Relaxed structures: Sc2NS

In Sc2NS, every Sc atom was replaced by Y or Lu. Each began in the structure of Sc2NS, and the atoms and the lattice relaxed within its symmetry.

Sc2NS (P63/mmc), relaxed in LDA (VASP):
{"group": "P6_3/mmc", "cell": {"a": 3.299, "c": 11.58}, "sites": [["N", "2a", 0, 0, 0], ["S", "2c", "1/3", "2/3", 0.25], ["Sc", "4f", "1/3", "2/3", 0.6013]]}

Y2NS (P63/mmc), relaxed in PBEsol (our DFT code):
{"group": "P6_3/mmc", "cell": {"a": 3.567, "c": 12.578}, "sites": [["N", "2a", 0, 0, 0], ["S", "2c", "1/3", "2/3", 0.25], ["Y", "4f", "1/3", "2/3", 0.603]]}

Y2NS (P63/mmc), relaxed in LDA (VASP):
{"group": "P6_3/mmc", "cell": {"a": 3.539, "c": 12.496}, "sites": [["N", "2a", 0, 0, 0], ["S", "2c", "1/3", "2/3", 0.25], ["Y", "4f", "1/3", "2/3", 0.603]]}

Lu2NS (P63/mmc), relaxed in PBEsol (our DFT code):
{"group": "P6_3/mmc", "cell": {"a": 3.461, "c": 12.197}, "sites": [["Lu", "4f", "1/3", "2/3", 0.6027], ["N", "2a", 0, 0, 0], ["S", "2c", "1/3", "2/3", 0.25]]}

Lu2NS (P63/mmc), relaxed in LDA (VASP):
{"group": "P6_3/mmc", "cell": {"a": 3.436, "c": 12.12}, "sites": [["Lu", "4f", "1/3", "2/3", 0.6027], ["N", "2a", 0, 0, 0], ["S", "2c", "1/3", "2/3", 0.25]]}

Y2NS (P63/mmc), held on the lattice of Sc2NS, relaxed in r2SCAN (our DFT code):
{"group": "P6_3/mmc", "cell": {"a": 3.361, "c": 11.735}, "sites": [["N", "2a", 0, 0, 0], ["S", "2c", "1/3", "2/3", 0.25], ["Y", "4f", "1/3", "2/3", 0.6043]]}

Y2NS (P63/mmc), held on the lattice of Sc2NS, relaxed in PBEsol (our DFT code):
{"group": "P6_3/mmc", "cell": {"a": 3.324, "c": 11.659}, "sites": [["N", "2a", 0, 0, 0], ["S", "2c", "1/3", "2/3", 0.25], ["Y", "4f", "1/3", "2/3", 0.6046]]}

Y2NS (P63/mmc), held on the lattice of Sc2NS, relaxed in LDA (VASP):
{"group": "P6_3/mmc", "cell": {"a": 3.299, "c": 11.58}, "sites": [["N", "2a", 0, 0, 0], ["S", "2c", "1/3", "2/3", 0.25], ["Y", "4f", "1/3", "2/3", 0.6045]]}
